Relaxed structures from a DFT study of the reaction O-H* + RuCpEt(CO)2 → O-Ru(C5H5)(CO)2* + C2H6 (first ligand exchange) on α-cristobalite SiO2(101) with 4.9 single silanols per nm²

They can include metastable forms and reference structures, such as a clean host or a free molecule. Learned potentials proposed many of the starting structures, and made any amorphous part.

A slab (C9H26O66RuSi32), relaxed in r2SCAN+rVV10 with the first 40 atoms held:
134
Lattice="12.8567 0 0 -2.0524 12.6918 0 0 0 27.5" pbc="T T F"
H 7.08 2.814 6
H 3.353 5.987 6
H -0.375 9.16 6
H 8.755 12.333 6
H 1.73 0.184 6.474
H 10.859 3.357 6.474
H 7.132 6.53 6.474
H 3.405 9.703 6.474
O 5.86 1.102 7.332
O 2.133 4.275 7.332
O 11.262 7.448 7.332
O 7.535 10.621 7.332
Si 6.589 2.542 7.355
Si 2.862 5.715 7.355
Si -0.866 8.888 7.355
Si 8.264 12.061 7.355
Si 2.254 0.295 7.843
O 9.267 0.518 7.773
Si 11.383 3.467 7.843
O 5.539 3.691 7.773
Si 7.656 6.64 7.843
O 1.812 6.864 7.773
Si 3.929 9.813 7.843
O 10.941 10.037 7.773
O 0 2.816 7.898
O 9.129 5.989 7.898
O 5.402 9.162 7.898
O 1.675 12.335 7.898
Si 5.232 0.017 8.345
O 2.383 1.84 8.29
Si 1.505 3.19 8.345
O 11.512 5.013 8.29
Si 10.634 6.363 8.345
O 7.785 8.186 8.29
Si 6.907 9.536 8.345
O 4.058 11.358 8.29
O 7.806 2.577 8.414
O 4.078 5.75 8.414
O 0.351 8.923 8.414
O 9.481 12.096 8.414
Si 5.379 4.895 8.844
Si 9.106 1.72 8.854
O 10.408 2.675 8.864
O 6.681 5.848 8.864
Si 1.651 8.064 8.851
O 2.952 9.022 8.862
Si 10.779 11.237 8.854
O -0.775 12.193 8.864
O 5.225 0.648 9.834
O 1.519 3.814 9.833
O 10.655 7.001 9.825
O 6.947 10.183 9.818
O 5.181 4.324 10.339
O 1.475 7.466 10.341
O 10.581 10.658 10.349
O 8.913 1.163 10.359
O 5.47 8.518 11.209
Si 6.262 9.929 11.248
Si 4.566 0.425 11.291
O 0.056 2.162 11.263
Si 0.849 3.575 11.279
O 9.229 5.328 11.255
Si 10.002 6.754 11.275
O 1.714 11.711 11.29
O -0.159 4.791 11.612
O 8.97 7.952 11.607
O 5.24 11.137 11.565
O 3.586 1.653 11.655
Si 9.388 1.349 11.897
Si 5.677 4.552 11.86
Si 1.95 7.693 11.874
Si 11.059 10.855 11.886
O 10.855 0.731 12.134
O 7.139 3.912 12.09
O 3.426 7.089 12.133
O -0.333 10.229 12.12
O 5.822 6.115 12.237
O 2.066 9.265 12.211
O 9.496 2.907 12.319
O -1.677 12.42 12.264
O 5.748 0.423 12.4
Si 12.402 1.106 12.39
O 2.001 3.587 12.414
Si 8.678 4.297 12.382
O 11.167 6.789 12.394
Si 4.97 7.481 12.357
O 7.408 9.94 12.388
Si 1.207 10.622 12.388
Si 8.732 9.08 12.748
Si 5.011 12.239 12.726
O 8.327 0.553 12.83
Si 3.359 2.796 12.787
O 4.618 3.81 12.823
Si -0.372 5.92 12.761
O 0.902 6.916 12.826
O 10 10.078 12.834
O 8.818 5 13.842
O 5.211 8.173 13.816
O -0.252 1.769 13.863
O 1.389 11.217 13.885
H 6.125 8.149 14.136
O 4.687 11.49 14.139
H 7.03 2.246 14.229
O -0.7 5.236 14.192
O 8.363 8.367 14.165
H 2.295 11.29 14.209
H 0.614 1.655 14.27
O 3.076 2.171 14.256
H 5.026 10.594 14.255
H -0.338 4.37 14.4
H 9.617 4.823 14.356
H 8.79 7.528 14.369
H 3.822 1.871 14.786
C 6.492 2.43 15.145
H 6.352 4.664 15.201
H 8.603 0.171 15.469
C 6.117 3.715 15.658
H 6.136 0.379 15.937
H 10.086 1.019 15.884
C 5.989 1.444 16.037
C 9.315 0.35 16.275
O 10.121 3.997 16.331
H 7.751 12.083 16.497
C 9.133 3.502 16.673
C 5.402 3.518 16.859
C 5.327 2.106 17.106
Ru 7.54 2.725 17.154
C 8.65 0.91 17.519
H 4.985 4.29 17.486
H 7.908 0.214 17.919
H 4.836 1.632 17.942
H 9.39 1.074 18.302
C 7.836 3.155 18.93
O 8.004 3.429 20.035

A slab (C9H26O66RuSi32), relaxed in r2SCAN+rVV10 with the first 40 atoms held:
134
Lattice="12.8567 0 0 -2.0524 12.6918 0 0 0 27.5" pbc="T T F"
H 7.08 2.814 6
H 3.353 5.987 6
H -0.375 9.16 6
H 8.755 12.333 6
H 1.73 0.184 6.474
H 10.859 3.357 6.474
H 7.132 6.53 6.474
H 3.405 9.703 6.474
O 5.86 1.102 7.332
O 2.133 4.275 7.332
O 11.262 7.448 7.332
O 7.535 10.621 7.332
Si 6.589 2.542 7.355
Si 2.862 5.715 7.355
Si -0.866 8.888 7.355
Si 8.264 12.061 7.355
Si 2.254 0.295 7.843
O 9.267 0.518 7.773
Si 11.383 3.467 7.843
O 5.539 3.691 7.773
Si 7.656 6.64 7.843
O 1.812 6.864 7.773
Si 3.929 9.813 7.843
O 10.941 10.037 7.773
O 0 2.816 7.898
O 9.129 5.989 7.898
O 5.402 9.162 7.898
O 1.675 12.335 7.898
Si 5.232 0.017 8.345
O 2.383 1.84 8.29
Si 1.505 3.19 8.345
O 11.512 5.013 8.29
Si 10.634 6.363 8.345
O 7.785 8.186 8.29
Si 6.907 9.536 8.345
O 4.058 11.358 8.29
O 7.806 2.577 8.414
O 4.078 5.75 8.414
O 0.351 8.923 8.414
O 9.481 12.096 8.414
Si 1.647 8.064 8.849
Si 10.78 11.239 8.845
Si 9.106 1.721 8.853
O 10.409 2.675 8.862
Si 5.378 4.892 8.854
O 6.68 5.848 8.863
O 2.953 9.017 8.866
O -0.773 12.191 8.866
O 5.251 0.64 9.833
O 1.54 3.835 9.822
O 10.672 7.01 9.819
O 6.916 10.148 9.843
O 1.412 7.485 10.337
O 10.574 10.652 10.335
O 8.927 1.159 10.356
O 5.192 4.318 10.352
O 0.124 2.126 11.211
O 9.224 5.321 11.203
Si 4.62 0.384 11.293
Si 0.883 3.556 11.263
Si 10.002 6.739 11.254
O 5.47 8.516 11.312
Si 6.276 9.921 11.308
O 1.806 11.643 11.279
O 3.586 1.576 11.642
O -0.164 4.735 11.612
O 8.976 7.934 11.6
O 5.293 11.149 11.665
Si 9.427 1.367 11.884
Si 5.676 4.522 11.886
Si 1.92 7.642 11.863
Si 11.076 10.845 11.857
O 3.388 7.005 12.025
O 10.9 0.747 12.103
O 7.155 3.918 12.113
O -0.314 10.202 12.068
O -1.643 12.405 12.247
O 9.545 2.932 12.272
O 5.778 6.084 12.28
O 2.037 9.196 12.297
O 5.786 0.417 12.409
Si 12.449 1.101 12.354
O 2.041 3.577 12.39
Si 8.698 4.302 12.357
O 11.161 6.748 12.384
Si 4.9 7.439 12.385
O 7.447 9.894 12.428
Si 1.227 10.592 12.364
O 8.394 0.594 12.847
Si 3.364 2.725 12.765
O 4.64 3.715 12.832
Si -0.391 5.864 12.751
O 0.891 6.848 12.828
Si 8.782 9.046 12.764
O 10.043 10.061 12.821
Si 5.075 12.286 12.806
O -0.184 1.794 13.812
O 8.902 5.031 13.804
O 1.459 11.311 13.806
O 4.911 8.052 13.884
H 0.696 1.686 14.198
O 3.008 2.056 14.206
H 9.798 4.99 14.168
O -0.748 5.158 14.173
H 8.621 7.353 14.208
O 8.61 8.318 14.206
H 5.693 8.51 14.206
H -0.39 4.277 14.331
O 4.912 11.643 14.28
H -1.249 8.875 14.392
H 3.553 1.327 14.518
H 4.022 11.393 14.546
H 0.971 10.979 14.575
H -1.049 11.533 14.666
H 1.378 8.566 14.917
H 9.49 12.242 15.182
C -0.815 8.614 15.345
C 0.57 8.48 15.627
H 9.659 10.532 15.566
C -1.348 11.672 15.707
C 10.003 11.53 15.84
H -1.036 12.68 15.992
C 11.32 8.376 16.546
H 10.246 8.391 16.649
Ru -0.242 10.221 16.88
C 1.205 11.37 16.898
H 9.664 11.729 16.859
O 2.117 12.079 16.888
C 0.711 8.132 17.008
H 1.641 7.949 17.522
C -0.584 8.073 17.571
C -0.944 11.1 18.354
H -0.817 7.839 18.598
O -1.382 11.635 19.272

A slab (C9H26O66RuSi32), relaxed in r2SCAN+rVV10 with the first 40 atoms held:
134
Lattice="12.8567 0 0 -2.0524 12.6918 0 0 0 27.5" pbc="T T F"
H 7.08 2.814 6
H 3.353 5.987 6
H -0.375 9.16 6
H 8.755 12.333 6
H 1.73 0.184 6.474
H 10.859 3.357 6.474
H 7.132 6.53 6.474
H 3.405 9.703 6.474
O 5.86 1.102 7.332
O 2.133 4.275 7.332
O 11.262 7.448 7.332
O 7.535 10.621 7.332
Si 6.589 2.542 7.355
Si 2.862 5.715 7.355
Si -0.866 8.888 7.355
Si 8.264 12.061 7.355
Si 2.254 0.295 7.843
O 9.267 0.518 7.773
Si 11.383 3.467 7.843
O 5.539 3.691 7.773
Si 7.656 6.64 7.843
O 1.812 6.864 7.773
Si 3.929 9.813 7.843
O 10.941 10.037 7.773
O 0 2.816 7.898
O 9.129 5.989 7.898
O 5.402 9.162 7.898
O 1.675 12.335 7.898
Si 5.232 0.017 8.345
O 2.383 1.84 8.29
Si 1.505 3.19 8.345
O 11.512 5.013 8.29
Si 10.634 6.363 8.345
O 7.785 8.186 8.29
Si 6.907 9.536 8.345
O 4.058 11.358 8.29
O 7.806 2.577 8.414
O 4.078 5.75 8.414
O 0.351 8.923 8.414
O 9.481 12.096 8.414
Si 9.107 1.72 8.854
O 10.409 2.675 8.864
Si 5.377 4.894 8.852
O 6.681 5.845 8.864
Si 1.65 8.065 8.856
O 2.953 9.02 8.863
Si 10.775 11.236 8.851
O -0.774 12.188 8.866
O 5.236 0.634 9.841
O 1.528 3.827 9.824
O 10.675 7.019 9.815
O 6.944 10.174 9.821
O 10.532 10.66 10.339
O 8.924 1.164 10.361
O 5.177 4.331 10.355
O 1.465 7.494 10.357
O 9.258 5.299 11.178
Si 10.007 6.736 11.248
O 5.482 8.499 11.22
Si 4.609 0.391 11.308
O 0.142 2.122 11.261
Si 0.886 3.561 11.275
Si 6.273 9.913 11.257
O 1.782 11.664 11.321
O -0.159 4.742 11.622
O 8.958 7.912 11.594
O 5.258 11.123 11.584
O 3.601 1.598 11.676
Si 9.414 1.351 11.894
Si 5.68 4.538 11.88
Si 1.936 7.685 11.897
Si 11.049 10.821 11.864
O -0.334 10.187 11.996
O 10.891 0.755 12.126
O 7.163 3.94 12.081
O 3.416 7.084 12.131
O 9.51 2.911 12.316
Si 8.708 4.311 12.345
O 5.792 6.097 12.284
O 2.042 9.241 12.309
O -1.673 12.376 12.279
O 5.797 0.423 12.413
Si 12.446 1.086 12.388
O 2.063 3.617 12.382
O 11.164 6.758 12.377
Si 4.957 7.476 12.371
O 7.43 9.919 12.387
Si 1.173 10.601 12.393
Si 8.74 9.037 12.744
O 8.378 0.539 12.837
Si 3.37 2.755 12.787
Si -0.383 5.886 12.75
O 0.898 6.867 12.832
O 10.02 10.022 12.826
Si 5.056 12.224 12.755
O 4.665 3.731 12.852
O 8.918 5.084 13.768
O 5.179 8.188 13.824
O -0.198 1.762 13.856
O 1.154 11.236 13.876
H 6.965 2.274 14.084
H 0.699 1.71 14.214
O 2.985 2.14 14.238
H 9.793 4.987 14.17
O -0.75 5.185 14.175
H 6.084 8.154 14.166
O 8.385 8.3 14.152
H 4.972 10.547 14.239
O 4.779 11.489 14.172
H 8.687 7.389 14.252
H -0.351 4.329 14.362
H 1.96 11.395 14.378
H 3.491 1.426 14.643
C 7.257 2.696 15.031
H 9.261 1.795 15.388
H 5.513 4.006 15.535
C 8.477 2.462 15.713
C 6.489 3.628 15.799
O 4.435 0.169 15.935
H 6.115 12.266 16.223
C 5.35 0.712 16.407
C 8.465 3.221 16.916
Ru 6.769 1.687 17.013
C 7.228 3.941 16.961
C 5.855 12.56 17.24
H 5.214 11.778 17.648
H 9.838 0.774 17.696
H 9.253 3.267 17.651
H 6.915 4.607 17.75
C 9.144 0.037 18.104
H 7.639 11.782 18.177
C 6.257 1.465 18.783
H 8.897 0.347 19.121
O 5.939 1.331 19.881

A slab (C9H26O66RuSi32), relaxed in r2SCAN+rVV10 with the first 40 atoms held:
134
Lattice="12.8567 0 0 -2.0524 12.6918 0 0 0 27.5" pbc="T T F"
H 7.08 2.814 6
H 3.353 5.987 6
H -0.375 9.16 6
H 8.755 12.333 6
H 1.73 0.184 6.474
H 10.859 3.357 6.474
H 7.132 6.53 6.474
H 3.405 9.703 6.474
O 5.86 1.102 7.332
O 2.133 4.275 7.332
O 11.262 7.448 7.332
O 7.535 10.621 7.332
Si 6.589 2.542 7.355
Si 2.862 5.715 7.355
Si -0.866 8.888 7.355
Si 8.264 12.061 7.355
Si 2.254 0.294 7.843
O 9.266 0.518 7.774
Si 11.383 3.467 7.843
O 5.539 3.691 7.774
Si 7.656 6.64 7.843
O 1.812 6.864 7.774
Si 3.929 9.813 7.843
O 10.942 10.037 7.774
O 0 2.816 7.898
O 9.129 5.989 7.898
O 5.402 9.162 7.898
O 1.675 12.335 7.898
Si 5.232 0.017 8.345
O 2.383 1.84 8.29
Si 1.505 3.19 8.345
O 11.512 5.013 8.29
Si 10.634 6.363 8.345
O 7.785 8.186 8.29
Si 6.907 9.536 8.345
O 4.058 11.358 8.29
O 7.806 2.577 8.414
O 4.078 5.75 8.414
O 0.351 8.923 8.414
O 9.48 12.096 8.414
Si 10.775 11.239 8.85
Si 9.104 1.72 8.851
O 10.409 2.672 8.864
Si 5.379 4.892 8.853
O 6.68 5.849 8.863
Si 1.649 8.066 8.853
O 2.954 9.017 8.866
O -0.773 12.187 8.867
O 5.276 0.65 9.826
O 1.546 3.801 9.836
O 10.683 7.005 9.822
O 6.916 10.16 9.835
O 8.898 1.155 10.347
O 5.196 4.317 10.35
O 10.535 10.677 10.347
O 1.434 7.512 10.357
O 9.263 5.286 11.199
O 1.807 11.632 11.205
Si 4.633 0.369 11.275
O 0.142 2.102 11.273
Si 0.921 3.522 11.294
Si 10.027 6.71 11.259
O 5.513 8.491 11.299
Si 6.29 9.912 11.3
O 3.596 1.554 11.629
O -0.118 4.715 11.628
O 8.989 7.893 11.615
O 5.281 11.111 11.675
Si 9.423 1.337 11.867
Si 5.691 4.508 11.881
Si 1.935 7.671 11.887
Si 11.062 10.823 11.866
O 10.893 0.695 12.026
O -0.316 10.183 11.985
O 7.175 3.907 12.089
O 3.408 7.053 12.065
O 9.561 2.897 12.277
Si 8.719 4.271 12.348
O 5.792 6.069 12.283
O 2.026 9.223 12.348
Si 1.207 10.618 12.311
O -1.664 12.364 12.334
O 5.785 0.372 12.403
Si 12.422 1.065 12.38
O 2.085 3.55 12.412
O 11.188 6.718 12.388
Si 4.94 7.436 12.392
O 7.485 9.911 12.393
O 8.394 0.571 12.84
Si 3.408 2.684 12.782
O 4.665 3.702 12.827
Si -0.355 5.845 12.758
O 0.91 6.855 12.841
Si 8.778 9.02 12.757
O 10.071 9.996 12.846
Si 5.079 12.258 12.811
O 1.356 11.437 13.708
O 12.569 1.771 13.839
O 8.92 5.001 13.797
O 5.007 8.069 13.885
H -0.663 8.721 14.138
O 3.191 1.982 14.222
H 9.809 4.937 14.173
O -0.689 5.136 14.186
H 8.651 7.351 14.235
H 5.871 8.309 14.236
O 8.486 8.301 14.188
H 3.318 1.027 14.258
H -0.351 4.241 14.314
O 4.959 11.638 14.298
H 0.27 1.332 14.491
H 1.104 10.989 14.532
H 4.175 11.122 14.509
C -0.647 8.513 15.197
H 2.439 9.752 15.344
H 1.304 7.482 15.488
O -0.778 12.615 15.792
C 0.375 7.833 15.91
H 10.227 9.301 15.878
C 11.154 8.807 16.123
C -0.355 11.603 16.164
C 2.288 10.164 16.347
H 2.551 11.224 16.32
Ru 0.162 9.942 16.783
H 4.232 9.5 17.016
C -0.019 7.725 17.267
C 3.184 9.424 17.326
C -1.316 8.325 17.394
H 2.943 8.361 17.379
H 0.541 7.248 18.056
H 10.961 8.392 18.302
H 3.112 9.829 18.336
C 0.552 10.696 18.435
O 0.771 11.154 19.466

A slab (H16O64Si32), relaxed in r2SCAN+rVV10 with the first 40 atoms held:
112
Lattice="12.8567 0 0 -2.0524 12.6918 0 0 0 27.5" pbc="T T F"
H 7.08 2.814 6
H 3.353 5.987 6
H -0.375 9.16 6
H 8.755 12.333 6
H 1.73 0.184 6.474
H 10.859 3.357 6.474
H 7.132 6.53 6.474
H 3.405 9.703 6.474
O 5.86 1.102 7.332
O 2.133 4.275 7.332
O 11.262 7.448 7.332
O 7.535 10.621 7.332
Si 6.589 2.542 7.355
Si 2.862 5.715 7.355
Si -0.866 8.888 7.355
Si 8.264 12.061 7.355
Si 2.254 0.294 7.843
O 9.266 0.518 7.774
Si 11.383 3.467 7.843
O 5.539 3.691 7.774
Si 7.656 6.64 7.843
O 1.812 6.864 7.774
Si 3.929 9.813 7.843
O 10.942 10.037 7.774
O 0 2.816 7.898
O 9.129 5.989 7.898
O 5.402 9.162 7.898
O 1.675 12.335 7.898
Si 5.232 0.017 8.345
O 2.383 1.84 8.29
Si 1.505 3.19 8.345
O 11.512 5.013 8.29
Si 10.634 6.363 8.345
O 7.785 8.186 8.29
Si 6.907 9.536 8.345
O 4.058 11.358 8.29
O 7.806 2.577 8.414
O 4.078 5.75 8.414
O 0.351 8.923 8.414
O 9.48 12.096 8.414
Si 10.777 11.239 8.846
Si 9.107 1.719 8.85
O 10.408 2.676 8.863
Si 5.376 4.892 8.857
O 6.68 5.846 8.864
Si 1.648 8.066 8.853
O 2.953 9.018 8.866
O -0.773 12.189 8.865
O 5.273 0.624 9.841
O 1.547 3.839 9.819
O 10.643 7.003 9.826
O 6.937 10.16 9.831
O 8.937 1.136 10.348
O 10.548 10.664 10.334
O 5.178 4.33 10.359
O 1.425 7.513 10.355
O 0.134 2.131 11.207
Si 4.643 0.369 11.3
Si 0.892 3.561 11.26
O 9.213 5.349 11.271
Si 10.002 6.762 11.286
O 5.488 8.504 11.275
Si 6.296 9.908 11.284
O 1.8 11.647 11.293
O 3.62 1.572 11.635
O -0.147 4.742 11.614
O 5.275 11.119 11.617
O 8.997 7.97 11.65
Si 11.084 10.852 11.846
Si 9.446 1.363 11.868
Si 5.674 4.512 11.893
Si 1.935 7.659 11.884
O 3.413 7.039 12.032
O -0.311 10.18 11.985
O 10.917 0.744 12.107
O 7.146 3.887 12.087
O 9.549 2.927 12.237
O -1.606 12.412 12.236
Si 12.469 1.099 12.348
O 5.779 6.069 12.312
O 5.804 0.374 12.428
O 2.055 3.571 12.384
Si 8.682 4.285 12.378
O 11.189 6.758 12.383
Si 4.939 7.444 12.377
O 2.046 9.21 12.35
O 7.455 9.924 12.407
Si 1.204 10.589 12.358
O 8.406 0.583 12.834
Si 3.372 2.712 12.759
O 4.64 3.708 12.847
Si -0.372 5.871 12.756
O 0.915 6.85 12.843
Si 8.797 9.101 12.8
O 10.058 10.111 12.842
Si 5.109 12.248 12.762
O -0.165 1.786 13.811
O 1.321 11.34 13.805
O 8.81 4.909 13.868
O 5.146 8.051 13.869
H 4.962 8.985 14.024
H 0.743 1.768 14.144
O 3.015 1.994 14.179
H 9.696 5.096 14.201
O -0.714 5.158 14.177
O 4.97 11.461 14.183
H 3.392 1.119 14.322
H -0.427 4.246 14.294
O 8.675 8.468 14.28
H 7.946 7.864 14.446
H 1.223 10.802 14.594
H 5.445 11.819 14.935

A slab (C7H20O66RuSi32), relaxed in r2SCAN+rVV10 with the first 40 atoms held:
126
Lattice="12.8567 0 0 -2.0524 12.6918 0 0 0 27.5" pbc="T T F"
H 7.08 2.814 6
H 3.353 5.987 6
H -0.375 9.16 6
H 8.755 12.333 6
H 1.73 0.184 6.474
H 10.859 3.357 6.474
H 7.132 6.53 6.474
H 3.405 9.703 6.474
O 5.86 1.102 7.332
O 2.133 4.275 7.332
O 11.262 7.448 7.332
O 7.535 10.621 7.332
Si 6.589 2.542 7.355
Si 2.862 5.715 7.355
Si -0.866 8.888 7.355
Si 8.264 12.061 7.355
Si 2.254 0.295 7.843
O 9.267 0.518 7.773
Si 11.383 3.467 7.843
O 5.539 3.691 7.773
Si 7.656 6.64 7.843
O 1.812 6.864 7.773
Si 3.929 9.813 7.843
O 10.941 10.037 7.773
O 0 2.816 7.898
O 9.129 5.989 7.898
O 5.402 9.162 7.898
O 1.675 12.335 7.898
Si 5.232 0.017 8.345
O 2.383 1.84 8.29
Si 1.505 3.19 8.345
O 11.512 5.013 8.29
Si 10.634 6.363 8.345
O 7.785 8.186 8.29
Si 6.907 9.536 8.345
O 4.058 11.358 8.29
O 7.806 2.577 8.414
O 4.078 5.75 8.414
O 0.351 8.923 8.414
O 9.481 12.096 8.414
Si 10.776 11.239 8.839
Si 9.107 1.719 8.851
O 10.407 2.677 8.863
Si 5.375 4.89 8.859
O 6.68 5.844 8.865
Si 1.65 8.07 8.859
O 2.958 9.016 8.862
O -0.776 12.191 8.866
O 5.303 0.642 9.826
O 1.537 3.83 9.827
O 10.637 6.992 9.833
O 6.932 10.158 9.832
O 8.944 1.131 10.348
O 10.529 10.643 10.316
O 5.163 4.328 10.362
O 1.444 7.554 10.377
O 0.066 2.17 11.223
O 1.795 11.637 11.199
Si 4.625 0.359 11.258
Si 0.878 3.573 11.271
O 9.182 5.355 11.282
Si 9.982 6.761 11.288
O 5.506 8.485 11.283
Si 6.289 9.903 11.283
O 3.592 1.568 11.546
O -0.119 4.786 11.634
O 8.984 7.979 11.645
O 5.26 11.104 11.619
Si 11.086 10.849 11.814
Si 9.413 1.362 11.88
Si 5.633 4.488 11.907
Si 1.924 7.748 11.915
O -0.312 10.198 11.965
O 7.114 3.884 12.105
O 3.393 7.113 12.106
O 10.882 0.749 12.162
O 9.516 2.929 12.239
O -1.639 12.419 12.184
Si 12.44 1.103 12.346
O 5.72 6.042 12.341
O 5.77 0.379 12.406
O 2.031 3.526 12.405
Si 8.649 4.286 12.385
O 11.158 6.761 12.399
Si 4.941 7.451 12.407
O 2.034 9.292 12.391
O 7.453 9.942 12.403
Si 1.187 10.684 12.378
Si 3.35 2.64 12.732
Si 5.064 12.24 12.75
O 8.357 0.584 12.826
O 4.606 3.654 12.848
Si -0.369 5.92 12.764
Si 8.792 9.118 12.785
O 10.065 10.116 12.833
O 0.88 6.938 12.854
O 1.245 11.534 13.732
O -0.123 1.72 13.832
O 8.787 4.905 13.878
O 5.239 8.065 13.883
H 3.198 0.844 14.028
H 5.022 8.991 14.049
H 0.82 1.782 14.054
O 3.013 1.802 14.095
H 9.675 5.116 14.187
O -0.69 5.22 14.2
O 4.925 11.42 14.152
H -0.356 4.329 14.339
O 8.686 8.496 14.277
H 7.9 7.974 14.468
H -1.705 11.868 14.62
H 4.928 11.912 14.976
H 11.213 9.228 15.07
O 2.401 8.162 15.356
C 1.861 9.171 15.381
C -1.303 11.389 15.5
Ru 0.913 10.764 15.635
C -1.231 9.989 15.713
C 2.46 11.591 16.252
C -0.69 12.065 16.582
H 1.449 0.442 16.699
O 3.392 12.091 16.704
C -0.556 9.788 16.963
H -0.355 8.834 17.426
C -0.222 11.063 17.5
H 0.271 11.243 18.443

A slab (C7H20O66RuSi32), relaxed in r2SCAN+rVV10 with the first 40 atoms held:
126
Lattice="12.8567 0 0 -2.0524 12.6918 0 0 0 27.5" pbc="T T F"
H 7.08 2.814 6
H 3.353 5.987 6
H -0.375 9.16 6
H 8.755 12.333 6
H 1.73 0.184 6.474
H 10.859 3.357 6.474
H 7.132 6.53 6.474
H 3.405 9.703 6.474
O 5.86 1.102 7.332
O 2.133 4.275 7.332
O 11.262 7.448 7.332
O 7.535 10.621 7.332
Si 6.589 2.542 7.355
Si 2.862 5.715 7.355
Si -0.866 8.888 7.355
Si 8.264 12.061 7.355
Si 2.254 0.295 7.843
O 9.267 0.518 7.773
Si 11.383 3.467 7.843
O 5.539 3.691 7.773
Si 7.656 6.64 7.843
O 1.812 6.864 7.773
Si 3.929 9.813 7.843
O 10.941 10.037 7.773
O 0 2.816 7.898
O 9.129 5.989 7.898
O 5.402 9.162 7.898
O 1.675 12.335 7.898
Si 5.232 0.017 8.345
O 2.383 1.84 8.29
Si 1.505 3.19 8.345
O 11.512 5.013 8.29
Si 10.634 6.363 8.345
O 7.785 8.186 8.29
Si 6.907 9.536 8.345
O 4.058 11.358 8.29
O 7.806 2.577 8.414
O 4.078 5.75 8.414
O 0.351 8.923 8.414
O 9.481 12.096 8.414
Si 10.775 11.237 8.843
Si 9.107 1.72 8.854
O 10.408 2.677 8.862
Si 5.376 4.891 8.859
O 6.681 5.844 8.864
Si 1.651 8.07 8.861
O 2.958 9.016 8.862
O -0.777 12.19 8.867
O 5.289 0.639 9.826
O 1.521 3.821 9.832
O 10.666 6.998 9.825
O 6.931 10.167 9.828
O 10.514 10.637 10.318
O 8.937 1.157 10.36
O 5.171 4.337 10.366
O 1.453 7.56 10.384
O 9.182 5.327 11.212
Si 9.971 6.741 11.25
O 5.479 8.488 11.236
O 1.727 11.669 11.193
Si 4.596 0.372 11.256
O 0.049 2.167 11.25
Si 0.859 3.572 11.277
Si 6.253 9.914 11.264
O 3.586 1.606 11.533
O -0.136 4.795 11.629
O 8.947 7.945 11.573
O 5.236 11.119 11.597
Si 11.032 10.831 11.833
Si 9.372 1.367 11.907
Si 5.615 4.522 11.915
Si 1.895 7.783 11.931
O -0.359 10.204 12.007
O 10.845 0.771 12.198
O 7.103 3.946 12.153
O 3.364 7.165 12.177
O -1.712 12.398 12.214
O 9.476 2.935 12.292
O 5.697 6.082 12.33
O 5.732 0.374 12.406
Si 12.406 1.106 12.375
O 2.013 3.546 12.411
Si 8.65 4.316 12.371
O 11.114 6.756 12.396
Si 4.92 7.495 12.398
O 1.992 9.329 12.387
O 7.413 9.923 12.396
Si 1.14 10.72 12.388
Si 3.338 2.661 12.731
Si 8.732 9.055 12.733
O 8.308 0.582 12.827
Si -0.398 5.931 12.754
O 10.003 10.057 12.825
Si 5.019 12.228 12.768
O 4.585 3.69 12.851
O 0.839 6.962 12.851
O 1.219 11.578 13.733
O 8.883 5.052 13.814
O 5.161 8.229 13.837
O -0.135 1.718 13.857
H 3.202 0.861 14.031
H 0.811 1.774 14.069
O 3.002 1.818 14.087
H 9.785 4.997 14.158
O -0.743 5.228 14.188
H 8.647 7.357 14.185
H 6.069 8.225 14.168
O 8.456 8.304 14.154
H 4.838 10.527 14.187
O 4.868 11.491 14.201
H -0.316 4.388 14.382
H -1.728 11.872 14.653
H 11.284 9.22 15.015
O 2.484 8.262 15.388
C 1.928 9.263 15.411
C -1.317 11.377 15.52
Ru 0.912 10.812 15.646
C -1.197 9.973 15.689
C 2.403 11.741 16.305
C -0.735 12.036 16.627
H 1.368 0.411 16.777
O 3.248 12.305 16.831
C -0.525 9.755 16.938
H -0.293 8.795 17.372
C -0.233 11.023 17.515
H 0.248 11.191 18.466
